Relaxed crystal structures

SiCCl3F3 (C2/m), relaxed in r2SCAN+rVV10:
{"group": "C2/m", "cell": {"a": 11.591, "b": 9.193, "c": 6.051, "beta": 94.07}, "sites": [["Si", "4i", 0.1908, 0, 0.1776], ["C", "4i", 0.3541, 0, 0.2605], ["Cl", "4i", 0.1703, 0, 0.844], ["Cl", "8j", 0.1242, 0.1816, 0.3046], ["F", "4i", 0.3745, 0, 0.4835], ["F", "8j", 0.093, 0.3819, 0.8168]]}

C7Cl5F3 (Cm), relaxed in r2SCAN+rVV10:
{"group": "Cm", "cell": {"a": 15.951, "b": 8.915, "c": 4.09, "beta": 118.85}, "sites": [["C", "2a", 0.0892, 0, 0], ["C", "4b", 0.0461, 0.1354, 0.0141], ["C", "4b", 0.9579, 0.1357, 0.012], ["C", "2a", 0.913, 0, 0.0021], ["C", "2a", 0.1836, 0, -0.008], ["Cl", "4b", 0.1008, 0.3059, 0.061], ["Cl", "4b", 0.9057, 0.3002, 0.0292], ["Cl", "2a", 0.804, 0, -0.013], ["F", "2a", 0.2592, 0, 0.337], ["F", "4b", 0.1927, 0.1196, 0.8133]]}

HgC2F6 (R-3m), relaxed in r2SCAN+rVV10:
{"group": "R-3m", "cell": {"a": 7.314, "c": 8.075}, "sites": [["Hg", "3a", 0, 0, 0], ["C", "6c", 0, 0, 0.2617], ["F", "18h", 0.9014, 0.0986, 0.3274]]}

TiCCl4F4 (P-1), relaxed in r2SCAN+rVV10:
{"group": "P-1", "cell": {"a": 6.09, "b": 8.342, "c": 8.229, "alpha": 72.31, "beta": 78.55, "gamma": 75.22}, "sites": [["Ti", "2i", 0.9529, 0.208, 0.9696], ["F", "2i", 0.1851, -0.0122, 0.0266], ["F", "2i", 0.1175, 0.3085, 0.0446], ["F", "2i", 0.679, 0.3372, -0.0102], ["F", "2i", 0.038, 0.2676, 0.747], ["Cl", "2i", 0.8243, 0.0774, 0.3305], ["C", "2i", 0.6325, 0.2469, 0.4195], ["Cl", "2i", 0.6052, 0.1619, 0.6451], ["Cl", "2i", -0.2416, 0.4271, 0.358], ["Cl", "2i", 0.3671, 0.2972, 0.3447]]}

TiCCl6F2 (P-1), relaxed in r2SCAN+rVV10:
{"group": "P-1", "cell": {"a": 6.467, "b": 9.017, "c": 8.521, "alpha": 70.96, "beta": 78.76, "gamma": 79.6}, "sites": [["Ti", "2i", 1.0296, 0.187, 0.9419], ["F", "2i", 0.1753, 0.9549, -0.0427], ["F", "2i", 0.1154, 0.2319, 0.727], ["Cl", "2i", 0.2779, 0.2081, 0.0705], ["Cl", "2i", 0.7981, 0.393, 0.9578], ["Cl", "2i", 0.7568, 0.0712, 0.4053], ["C", "2i", 0.6841, 0.2471, 0.4646], ["Cl", "2i", 0.6247, 0.1962, 0.6871], ["Cl", "2i", 0.8961, 0.3633, 0.3932], ["Cl", "2i", 0.4571, 0.3558, 0.3755]]}

TiCCl5F3 (P-1), relaxed in r2SCAN+rVV10:
{"group": "P-1", "cell": {"a": 6.398, "b": 8.697, "c": 8.645, "alpha": 68.09, "beta": 72.71, "gamma": 67.94}, "sites": [["Ti", "2i", 0.9738, 0.2027, 0.9667], ["F", "2i", 0.1902, 0.9602, 0.0108], ["F", "2i", 0.7148, 0.3549, 0.0177], ["F", "2i", 0.0276, 0.276, 0.7455], ["Cl", "2i", 0.2205, 0.2774, 0.0332], ["Cl", "2i", 0.8216, 0.059, 0.3497], ["C", "2i", 0.6371, 0.2348, 0.438], ["Cl", "2i", 0.5924, 0.1462, 0.661], ["Cl", "2i", 0.7742, 0.3956, 0.3763], ["Cl", "2i", 0.3755, 0.3203, 0.3661]]}

TaCCl6F2 (P1), relaxed in r2SCAN+rVV10:
{"group": "P1", "cell": {"a": 5.91, "b": 6.717, "c": 13.706, "alpha": 74.58, "beta": 93.08, "gamma": 63.89}, "sites": [["Ta", "1a", 0, 0, 0], ["Ta", "1a", 0.115, 0.5642, 0.3011], ["F", "1a", 0.1884, 0.7956, 0.131], ["F", "1a", 0.1713, 0.8598, 0.907], ["F", "1a", 0.7227, 0.2371, 0.0279], ["F", "1a", 0.7844, 0.8701, -0.0178], ["Cl", "1a", 0.1913, 0.2384, 0.9687], ["Cl", "1a", 0.0614, 0.3589, 0.4462], ["Cl", "1a", 0.1887, 0.8294, 0.3577], ["Cl", "1a", 0.0596, 0.3834, 0.1873], ["Cl", "1a", 0.6987, 0.8598, 0.2288], ["Cl", "1a", 0.5532, 0.3445, 0.3178], ["Cl", "1a", 0.625, 0.3087, 0.8077], ["Cl", "1a", 0.6144, 0.3411, 0.5932], ["Cl", "1a", 0.0492, 0.3219, 0.71], ["Cl", "1a", 0.6663, 0.7829, 0.7633], ["Cl", "1a", 0.6558, 0.8255, 0.5465], ["Cl", "1a", 0.2366, 0.803, 0.6408], ["C", "1a", 0.7169, 0.4273, 0.69], ["C", "1a", 0.5718, 0.7035, 0.6613]]}

TaCCl4F4 (P1), relaxed in r2SCAN+rVV10:
{"group": "P1", "cell": {"a": 6.123, "b": 6.204, "c": 11.465, "alpha": 74.29, "beta": 96.33, "gamma": 96.47}, "sites": [["Ta", "1a", 0, 0, 0], ["Ta", "1a", 0.3443, 0.6126, 0.8816], ["F", "1a", 0.1818, 0.2965, 0.9087], ["F", "1a", 0.2748, 0.9633, 0.084], ["F", "1a", 0.8159, -0.2345, 1.0825], ["F", "1a", 0.8684, 1.0556, 0.8431], ["F", "1a", 0.4245, 0.4975, 1.0461], ["F", "1a", 0.4551, -0.0929, 0.87], ["F", "1a", 0.0893, 0.7235, 0.9475], ["F", "1a", 0.1484, 0.6624, 0.7425], ["Cl", "1a", 0.5883, 0.5411, 0.378], ["Cl", "1a", 0.6303, 0.5223, 0.8006], ["Cl", "1a", -0.1455, 0.2264, 0.0904], ["Cl", "1a", 0.2465, 0.5208, 0.5378], ["Cl", "1a", 0.3738, 0.0765, 0.3253], ["Cl", "1a", 1.0328, 0.0557, 0.4847], ["Cl", "1a", 0.1264, 0.5248, 0.2875], ["Cl", "1a", 0.4939, 0.0712, 0.5775], ["C", "1a", 0.3041, 0.1655, 0.4492], ["C", "1a", 0.3176, 0.431, 0.4146]]}

TiCCl5F3 (P-1), relaxed in r2SCAN+rVV10:
{"group": "P-1", "cell": {"a": 6.328, "b": 8.668, "c": 8.99, "alpha": 69.39, "beta": 73.34, "gamma": 69.75}, "sites": [["Ti", "2i", 0.9711, 0.2328, 0.9783], ["Cl", "2i", 0.2532, 0.9501, 0.0222], ["F", "2i", 0.1523, 0.2999, 0.0439], ["F", "2i", 0.7098, 0.3826, 1.0179], ["F", "2i", 0.0473, 0.2998, 0.7672], ["Cl", "2i", 0.8415, 0.0812, 0.3213], ["C", "2i", 0.6307, 0.2453, 0.4112], ["Cl", "2i", 0.5933, 0.1538, 0.6224], ["Cl", "2i", 0.7429, 0.4214, 0.3551], ["Cl", "2i", 0.3715, 0.3041, 0.3448]]}

TiCCl4F4 (P-1), relaxed in r2SCAN+rVV10:
{"group": "P-1", "cell": {"a": 5.941, "b": 8.433, "c": 8.957, "alpha": 64.2, "beta": 81.22, "gamma": 82.14}, "sites": [["Ti", "2i", 0.8672, 0.1668, 0.8608], ["F", "2i", 0.1175, 0.0991, 1.0007], ["F", "2i", 0.8485, 0.3872, 0.8304], ["F", "2i", 0.5829, 0.1466, 0.8401], ["F", "2i", 1.0205, 0.1769, 0.6756], ["Cl", "2i", 0.6122, 0.1509, 0.1805], ["C", "2i", 0.7208, 0.2826, 0.2666], ["Cl", "2i", 0.5518, 0.2449, 0.4575], ["Cl", "2i", 0.693, 0.5061, 0.1284], ["Cl", "2i", 1.0083, 0.2126, 0.3005]]}

TiCCl4F4 (P-1), relaxed in r2SCAN+rVV10:
{"group": "P-1", "cell": {"a": 5.637, "b": 8.469, "c": 8.325, "alpha": 84.4, "beta": 86.64, "gamma": 92.68}, "sites": [["Ti", "2i", 0.1355, 0.1661, 0.9261], ["F", "2i", 0.8422, 0.0685, 0.0502], ["F", "2i", 0.4439, 0.187, 0.8781], ["F", "2i", 0.086, 0.3487, 1.002], ["F", "2i", 0.0148, 0.1895, 0.7373], ["Cl", "2i", 0.298, 0.1064, 0.2527], ["C", "2i", 0.3934, 0.293, 0.3268], ["Cl", "2i", 0.5353, 0.2428, 0.5064], ["Cl", "2i", 0.5917, 0.4001, 0.1814], ["Cl", "2i", 0.1423, 0.4016, 0.3667]]}

TiCCl4F4 (P-1), relaxed in r2SCAN+rVV10:
{"group": "P-1", "cell": {"a": 6.206, "b": 8.322, "c": 8.507, "alpha": 68.18, "beta": 105.13, "gamma": 112.78}, "sites": [["Ti", "2i", 0.9622, 0.1784, 0.0102], ["F", "2i", 0.9, 0.902, 0.1173], ["F", "2i", 0.1084, 0.4104, 0.9158], ["F", "2i", 0.9247, 0.1791, 0.2074], ["F", "2i", 0.6783, 0.1531, 0.8954], ["Cl", "2i", 0.4215, 0.1926, 0.1936], ["C", "2i", 0.4777, 0.2931, 0.3645], ["Cl", "2i", 0.7758, 0.3258, 0.4534], ["Cl", "2i", 0.4233, 0.503, 0.2753], ["Cl", "2i", 0.295, 0.1407, 0.5203]]}

TiCCl4F4 (P-1), relaxed in r2SCAN:
{"group": "P-1", "cell": {"a": 6.447, "b": 8.408, "c": 8.983, "alpha": 69.25, "beta": 103.78, "gamma": 113.92}, "sites": [["Ti", "2i", 0.9622, 0.1722, 0.0179], ["F", "2i", 0.8936, 0.8977, 0.1051], ["F", "2i", 0.1167, 0.4035, 0.9393], ["F", "2i", 0.9215, 0.1623, 0.2078], ["F", "2i", 0.6949, 0.1523, 0.9068], ["Cl", "2i", 0.4191, 0.1924, 0.1959], ["C", "2i", 0.4739, 0.2963, 0.3548], ["Cl", "2i", 0.7654, 0.3442, 0.4283], ["Cl", "2i", 0.413, 0.498, 0.2751], ["Cl", "2i", 0.3032, 0.1416, 0.5079]]}

TiCCl4F4 (P-1), relaxed in r2SCAN+D4:
{"group": "P-1", "cell": {"a": 6.383, "b": 8.367, "c": 8.663, "alpha": 68.94, "beta": 102.88, "gamma": 112.58}, "sites": [["Ti", "2i", 0.9563, 0.1793, 0.0076], ["F", "2i", 0.8906, 0.8968, 0.1075], ["F", "2i", 0.1049, 0.4101, 0.9235], ["F", "2i", 0.9328, 0.1685, 0.2089], ["F", "2i", 0.6842, 0.1562, 0.9021], ["Cl", "2i", 0.4417, 0.1982, 0.1967], ["C", "2i", 0.485, 0.2957, 0.3614], ["Cl", "2i", 0.7719, 0.3346, 0.4472], ["Cl", "2i", 0.4289, 0.5022, 0.2766], ["Cl", "2i", 0.3023, 0.1421, 0.5148]]}
